Relaxed structures: Ti2Al3

In Ti2Al3, one Al atom in 24 (next to 6 Al and 6 Ti) was replaced by Ga or Ge. All runs used one cell of 40 atoms, in which the atoms and the lattice relaxed.

Ti2Al3 (P4/m), relaxed in r2SCAN+rVV10:
{"group": "P4/m", "cell": {"a": 6.28, "c": 4.01}, "sites": [["Al", "1a", 0, 0, 0], ["Al", "1d", 0.5, 0.5, 0.5], ["Al", "4k", 0.1014, 0.3096, 0.5], ["Ti", "4j", 0.1976, 0.6203, 0]]}

Ti2Al3 (P4/m), relaxed in HSE06:
{"group": "P4/m", "cell": {"a": 6.277, "c": 4.025}, "sites": [["Al", "1a", 0, 0, 0], ["Al", "1d", 0.5, 0.5, 0.5], ["Al", "4k", 0.1022, 0.3109, 0.5], ["Ti", "4j", 0.198, 0.6206, 0]]}

Ti2Al3 (P4/m), relaxed in HSE12s:
{"group": "P4/m", "cell": {"a": 6.263, "c": 4.035}, "sites": [["Al", "1a", 0, 0, 0], ["Al", "1d", 0.5, 0.5, 0.5], ["Al", "4k", 0.1022, 0.3106, 0.5], ["Ti", "4j", 0.1983, 0.6199, 0]]}

Ga substituting for Al (next to 6 Al and 6 Ti) in Ti2Al3 (P4/m), 1 in 24, relaxed in r2SCAN:
40
Lattice="-6.285 6.2892 0 -6.2826 -6.2867 0 6.2838 -0.0012 8.0343" pbc="T T T"
Ti -5.042 -3.898 0.001
Ti -7.516 -2.384 0.003
Ti -10.18 -1.241 0
Ti -3.907 -1.243 0.005
Ti -8.671 1.243 0.003
Ti -2.385 1.244 0.004
Ti -5.042 2.386 0
Ti -7.53 3.903 0.001
Al -4.339 -5.651 2.009
Al -3.133 -3.149 2.009
Ga -5.64 -1.961 2.009
Al -8.234 -0.63 2.009
Al -1.947 -0.637 2.009
Al -4.336 0.647 2.009
Al -6.919 1.947 2.009
Al -0.637 1.943 2.009
Al -3.141 3.147 2.009
Al -5.647 4.341 2.009
Ti -2.386 -5.046 4.014
Ti -5.042 -3.898 4.016
Ti -1.245 -2.386 4.016
Ti -3.907 -1.243 4.012
Al -6.287 0.006 4.021
Al 0.001 0 4.018
Ti -2.385 1.244 4.013
Ti -5.042 2.386 4.018
Ti -1.233 3.902 4.014
Ti -3.897 5.045 4.018
Al -0.638 -4.339 6.027
Al -3.141 -3.143 6.026
Al -5.647 -1.945 6.027
Al 0.637 -1.947 6.024
Al -1.949 -0.639 6.024
Al -4.336 0.638 6.026
Al 1.948 0.637 6.026
Al -0.639 1.949 6.025
Al -3.142 3.145 6.025
Al -1.95 5.649 6.028
Al -6.283 0.001 8.033
Al -0.003 0.005 8.03

Ga substituting for Al (next to 6 Al and 6 Ti) in Ti2Al3 (P4/m), 1 in 24, relaxed in PBEsol:
40
Lattice="-6.263 6.2668 0 -6.2606 -6.2644 0 6.2618 -0.0012 7.9856" pbc="T T T"
Ti -5.024 -3.883 0.002
Ti -7.49 -2.377 0.003
Ti -10.143 -1.238 0
Ti -3.892 -1.24 0.005
Ti -8.642 1.24 0.003
Ti -2.377 1.241 0.005
Ti -5.024 2.379 0
Ti -7.505 3.888 0.002
Al -4.323 -5.63 1.996
Al -3.124 -3.137 1.996
Ga -5.619 -1.956 1.996
Al -8.205 -0.63 1.996
Al -1.942 -0.636 1.996
Al -4.32 0.644 1.996
Al -6.896 1.942 1.996
Al -0.635 1.94 1.996
Al -3.13 3.136 1.996
Al -5.626 4.325 1.996
Ti -2.379 -5.027 3.99
Ti -5.024 -3.883 3.991
Ti -1.242 -2.379 3.991
Ti -3.892 -1.24 3.987
Al -6.264 0.005 3.994
Al 0.001 0 3.994
Ti -2.377 1.241 3.988
Ti -5.024 2.379 3.993
Ti -1.229 3.887 3.989
Ti -3.882 5.027 3.993
Al -0.636 -4.322 5.99
Al -3.13 -3.132 5.99
Al -5.626 -1.94 5.991
Al 0.635 -1.941 5.988
Al -1.944 -0.637 5.987
Al -4.319 0.637 5.989
Al 1.943 0.636 5.989
Al -0.637 1.943 5.989
Al -3.131 3.134 5.989
Al -1.945 5.628 5.991
Al -6.261 0.001 7.984
Al -0.003 0.004 7.984

Ga substituting for Al (next to 6 Al and 6 Ti) in Ti2Al3 (P4/m), 1 in 24, relaxed in r2SCAN+rVV10:
40
Lattice="-6.2742 6.2784 0 -6.2717 -6.2759 0 6.273 -0.0012 8.0198" pbc="T T T"
Ti -5.033 -3.891 0.001
Ti -7.503 -2.381 0.003
Ti -10.161 -1.239 0
Ti -3.9 -1.242 0.005
Ti -8.657 1.242 0.003
Ti -2.381 1.243 0.004
Ti -5.033 2.382 0
Ti -7.518 3.896 0.001
Al -4.332 -5.641 2.005
Al -3.128 -3.144 2.005
Ga -5.63 -1.957 2.005
Al -8.219 -0.629 2.005
Al -1.943 -0.636 2.005
Al -4.329 0.645 2.005
Al -6.907 1.943 2.005
Al -0.635 1.94 2.005
Al -3.136 3.141 2.005
Al -5.638 4.335 2.005
Ti -2.382 -5.037 4.007
Ti -5.033 -3.891 4.009
Ti -1.243 -2.383 4.009
Ti -3.9 -1.242 4.005
Al -6.276 0.006 4.013
Al 0.001 0 4.011
Ti -2.381 1.243 4.006
Ti -5.033 2.382 4.01
Ti -1.231 3.895 4.007
Ti -3.89 5.036 4.01
Al -0.636 -4.332 6.016
Al -3.136 -3.137 6.016
Al -5.637 -1.941 6.016
Al 0.636 -1.943 6.013
Al -1.945 -0.637 6.013
Al -4.329 0.637 6.015
Al 1.944 0.636 6.015
Al -0.638 1.945 6.014
Al -3.137 3.14 6.014
Al -1.946 5.64 6.017
Al -6.272 0.001 8.019
Al -0.003 0.005 8.016

Ga substituting for Al (next to 6 Al and 6 Ti) in Ti2Al3 (P4/m), 1 in 24, relaxed in HSE06:
40
Lattice="-6.2709 6.2751 0 -6.2694 -6.2735 0 6.2702 -0.0008 8.0514" pbc="T T T"
Ti -5.029 -3.891 -0.001
Ti -7.505 -2.38 -0.001
Ti -3.897 -1.243 0.002
Al -12.539 0.002 -0.001
Ti -8.651 1.243 0.004
Ti -2.379 1.244 0.004
Ti -7.516 3.895 0
Al -4.324 -5.634 2.013
Al -3.127 -3.142 2.013
Ga -5.624 -1.96 2.013
Al -8.222 -0.634 2.013
Al -1.949 -0.641 2.013
Al -4.32 0.65 2.013
Al -6.908 1.949 2.013
Al -0.64 1.946 2.013
Al -3.134 3.139 2.013
Al -5.629 4.325 2.013
Ti -2.381 -5.032 4.022
Ti -5.029 -3.891 4.026
Ti -1.245 -2.38 4.025
Ti -3.897 -1.243 4.024
Al -6.273 0.005 4.029
Al 0.001 0 4.026
Ti -2.379 1.244 4.021
Ti -5.028 2.379 4.027
Ti -1.235 3.894 4.026
Ti -3.889 5.031 4.027
Al -0.642 -4.324 6.038
Al -3.134 -3.137 6.039
Al -5.63 -1.948 6.04
Al 0.64 -1.948 6.038
Al -1.952 -0.642 6.036
Al -4.32 0.642 6.039
Al 1.95 0.641 6.038
Al -0.642 1.95 6.039
Al -3.135 3.138 6.038
Al -1.952 5.633 6.041
Al -0.003 0.004 8.049
Ti -3.888 -1.243 8.05
Ti 1.242 2.379 8.05

Ga substituting for Al (next to 6 Al and 6 Ti) in Ti2Al3 (P4/m), 1 in 24, relaxed in HSE12s:
40
Lattice="-6.2585 6.2632 0 -6.2569 -6.2616 0 6.2577 -0.0008 8.0689" pbc="T T T"
Ti -5.017 -3.88 -0.001
Ti -7.492 -2.379 -0.001
Ti -10.134 -1.242 -0.001
Ti -3.885 -1.242 0.002
Al -12.514 0.002 -0.001
Ti -8.638 1.243 0.004
Ti -2.379 1.243 0.004
Ti -7.503 3.884 0
Al -4.316 -5.623 2.017
Al -3.121 -3.136 2.017
Ga -5.613 -1.954 2.017
Al -8.204 -0.633 2.017
Al -1.944 -0.64 2.017
Al -4.313 0.649 2.017
Al -6.894 1.944 2.017
Al -0.64 1.94 2.017
Al -3.128 3.133 2.017
Al -5.618 4.318 2.017
Ti -2.38 -5.021 4.031
Ti -5.017 -3.88 4.035
Ti -1.244 -2.379 4.034
Ti -3.885 -1.242 4.033
Al -6.26 0.005 4.038
Al 0.002 0 4.035
Ti -2.379 1.243 4.031
Ti -5.016 2.379 4.036
Ti -1.235 3.883 4.035
Ti -3.877 5.02 4.035
Al -1.946 -0.641 6.049
Al -0.641 -4.317 6.051
Al -3.128 -3.131 6.053
Al -5.619 -1.943 6.053
Al 0.639 -1.944 6.051
Al -4.312 0.641 6.053
Al 1.945 0.64 6.051
Al -0.641 1.945 6.052
Al -3.129 3.132 6.051
Al -1.947 5.622 6.054
Al -0.002 0.004 8.066
Ti 1.241 2.378 8.068

Ge substituting for Al (next to 6 Al and 6 Ti) in Ti2Al3 (P4/m), 1 in 24, relaxed in r2SCAN:
40
Lattice="-6.2834 6.3006 0 -6.2718 -6.2889 0 6.2776 -0.0058 8.0286" pbc="T T T"
Ti -5.035 -3.903 0.012
Ti -7.484 -2.37 0.021
Ti -10.166 -1.234 0.002
Ti -3.925 -1.244 0.026
Ti -8.665 1.248 0.001
Ti -2.384 1.25 0.01
Ti -5.039 2.395 0.002
Ti -7.529 3.911 0.005
Al -4.335 -5.66 2.007
Al -3.105 -3.172 2.007
Ge -5.616 -2.005 2.007
Al -8.237 -0.61 2.007
Al -1.948 -0.641 2.007
Al -4.326 0.675 2.007
Al -6.908 1.949 2.007
Al -0.644 1.917 2.007
Al -3.136 3.16 2.007
Al -5.645 4.349 2.007
Ti -2.382 -5.052 4.014
Ti -5.035 -3.903 4.003
Ti -1.245 -2.39 4.009
Ti -3.925 -1.244 3.988
Al -6.288 0.035 4.049
Al 0 -0.004 4.022
Ti -2.384 1.25 4.004
Ti -5.039 2.395 4.013
Ti -1.212 3.919 3.994
Ti -3.894 5.055 4.012
Al -0.635 -4.337 6.028
Al -3.135 -3.141 6.023
Al 0.64 -1.95 6.018
Al -5.638 -1.944 6.025
Al -1.954 -0.642 6.012
Al -4.328 0.644 6.022
Al 1.949 0.638 6.021
Al -0.641 1.958 6.015
Al -3.141 3.154 6.02
Al -1.96 5.653 6.03
Al -6.278 0.002 8.021
Al -0.01 0.029 7.994

Ge substituting for Al (next to 6 Al and 6 Ti) in Ti2Al3 (P4/m), 1 in 24, relaxed in PBEsol:
40
Lattice="-6.264 6.2809 0 -6.2526 -6.2695 0 6.2583 -0.0057 7.9724" pbc="T T T"
Ti -5.02 -3.89 0.014
Ti -7.461 -2.364 0.023
Ti -10.134 -1.231 0.003
Ti -3.913 -1.242 0.027
Ti -8.639 1.246 0
Ti -2.378 1.246 0.009
Ti -5.022 2.389 0.002
Ti -7.505 3.898 0.006
Al -4.32 -5.641 1.993
Al -3.098 -3.161 1.993
Ge -5.6 -1.998 1.993
Al -8.211 -0.61 1.993
Al -1.945 -0.64 1.993
Al -4.313 0.671 1.993
Al -6.888 1.946 1.993
Al -0.643 1.914 1.993
Al -3.125 3.15 1.993
Al -5.627 4.334 1.993
Ti -2.375 -5.035 3.986
Ti -5.02 -3.89 3.972
Ti -1.241 -2.383 3.98
Ti -3.913 -1.242 3.959
Al -6.268 0.033 4.015
Al -0.001 -0.004 3.995
Ti -2.378 1.246 3.977
Ti -5.022 2.389 3.984
Ti -1.208 3.905 3.963
Ti -3.882 5.039 3.983
Al -0.634 -4.322 5.986
Al -3.125 -3.131 5.981
Al -5.619 -1.94 5.982
Al 0.639 -1.946 5.976
Al -1.95 -0.642 5.971
Al -4.313 0.643 5.979
Al 1.945 0.637 5.98
Al -0.639 1.954 5.973
Al -3.131 3.144 5.977
Al -1.956 5.633 5.987
Al -0.009 0.028 7.944
Al -6.259 0.002 7.964

Ge substituting for Al (next to 6 Al and 6 Ti) in Ti2Al3 (P4/m), 1 in 24, relaxed in r2SCAN+rVV10:
40
Lattice="-6.2728 6.2898 0 -6.2613 -6.2783 0 6.2671 -0.0057 8.0146" pbc="T T T"
Ti -5.027 -3.896 0.012
Ti -7.471 -2.366 0.021
Ti -10.148 -1.233 0.003
Ti -3.918 -1.242 0.026
Ti -8.651 1.246 0.001
Ti -2.381 1.248 0.01
Ti -5.031 2.392 0.002
Ti -7.516 3.904 0.005
Al -4.328 -5.65 2.004
Al -3.101 -3.166 2.004
Ge -5.608 -2 2.004
Al -8.221 -0.61 2.004
Al -1.945 -0.64 2.004
Al -4.32 0.672 2.004
Al -6.896 1.945 2.004
Al -0.642 1.914 2.004
Al -3.13 3.154 2.004
Al -5.636 4.342 2.004
Ti -2.378 -5.043 4.006
Ti -5.027 -3.896 3.995
Ti -1.243 -2.386 4.002
Ti -3.918 -1.242 3.982
Al -6.277 0.035 4.041
Al 0 -0.004 4.015
Ti -2.381 1.248 3.997
Ti -5.031 2.392 4.005
Ti -1.21 3.912 3.987
Ti -3.887 5.046 4.005
Al -0.634 -4.331 6.018
Al -3.129 -3.136 6.013
Al -5.628 -1.941 6.014
Al 0.639 -1.946 6.008
Al -1.95 -0.64 6.002
Al -4.322 0.643 6.011
Al 1.945 0.637 6.011
Al -0.64 1.954 6.004
Al -3.135 3.148 6.009
Al -1.956 5.644 6.02
Al -6.267 0.002 8.007
Al -0.01 0.029 7.981

Ge substituting for Al (next to 6 Al and 6 Ti) in Ti2Al3 (P4/m), 1 in 24, relaxed in HSE06:
40
Lattice="-6.2684 6.2866 0 -6.2561 -6.2744 0 6.2623 -0.0061 8.0452" pbc="T T T"
Ti -5.022 -3.893 0.014
Ti -7.469 -2.364 0.017
Ti -10.141 -1.234 0.001
Ti -3.915 -1.243 0.023
Ti -8.643 1.248 0.003
Ti -2.378 1.249 0.011
Ti -5.025 2.388 0.002
Ti -7.513 3.904 0.004
Al -4.317 -5.644 2.011
Al -3.098 -3.164 2.011
Ge -5.599 -2.001 2.011
Al -8.22 -0.614 2.011
Al -1.949 -0.644 2.011
Al -4.311 0.676 2.011
Al -0.647 1.92 2.011
Al -6.895 1.951 2.011
Al -3.129 3.153 2.011
Al -5.626 4.333 2.011
Ti -2.375 -5.039 4.019
Ti -5.022 -3.893 4.009
Ti -1.245 -2.383 4.019
Ti -3.915 -1.243 4
Al 0 -0.003 4.03
Ti -2.378 1.249 4.011
Ti -5.025 2.388 4.02
Ti -1.212 3.91 4.006
Ti -3.885 5.04 4.021
Al -6.272 0.034 4.055
Al -0.638 -4.322 6.039
Al -3.126 -3.135 6.037
Al 0.642 -1.952 6.031
Al -5.62 -1.945 6.037
Al -1.956 -0.644 6.024
Al -4.312 0.648 6.036
Al 1.951 0.642 6.032
Al -0.644 1.958 6.028
Al -3.132 3.146 6.031
Al -1.962 5.637 6.044
Al -6.262 0.003 8.038
Al -0.009 0.028 8.012

Ge substituting for Al (next to 6 Al and 6 Ti) in Ti2Al3 (P4/m), 1 in 24, relaxed in HSE12s:
40
Lattice="-6.2555 6.2737 0 -6.2433 -6.2614 0 6.2494 -0.0061 8.0621" pbc="T T T"
Ti -5.01 -3.881 0.014
Ti -7.456 -2.364 0.015
Ti -10.116 -1.233 0.002
Ti -3.903 -1.242 0.023
Ti -8.629 1.247 0.004
Ti -2.377 1.249 0.012
Ti -5.012 2.387 0.002
Ti -7.5 3.892 0.003
Al -4.309 -5.632 2.016
Al -3.092 -3.157 2.016
Ge -5.588 -1.996 2.016
Al -8.2 -0.613 2.016
Al -1.944 -0.643 2.016
Al -4.304 0.675 2.016
Al -6.881 1.947 2.016
Al -0.646 1.915 2.016
Al -3.123 3.146 2.016
Al -5.615 4.325 2.016
Ti -2.373 -5.027 4.027
Ti -5.01 -3.881 4.017
Ti -1.245 -2.382 4.028
Ti -3.903 -1.242 4.008
Al 0 -0.003 4.038
Ti -2.377 1.249 4.019
Ti -5.012 2.387 4.029
Ti -1.212 3.898 4.016
Ti -3.873 5.028 4.03
Al -6.259 0.034 4.064
Al -3.12 -3.129 6.049
Al -5.608 -1.94 6.05
Al 0.641 -1.946 6.043
Al -1.951 -0.642 6.036
Al -4.304 0.647 6.049
Al 1.946 0.641 6.044
Al -0.643 1.952 6.041
Al -3.126 3.139 6.044
Al -0.637 -4.315 6.052
Al -1.957 5.625 6.057
Al -0.009 0.028 8.029
Al -6.249 0.003 8.055
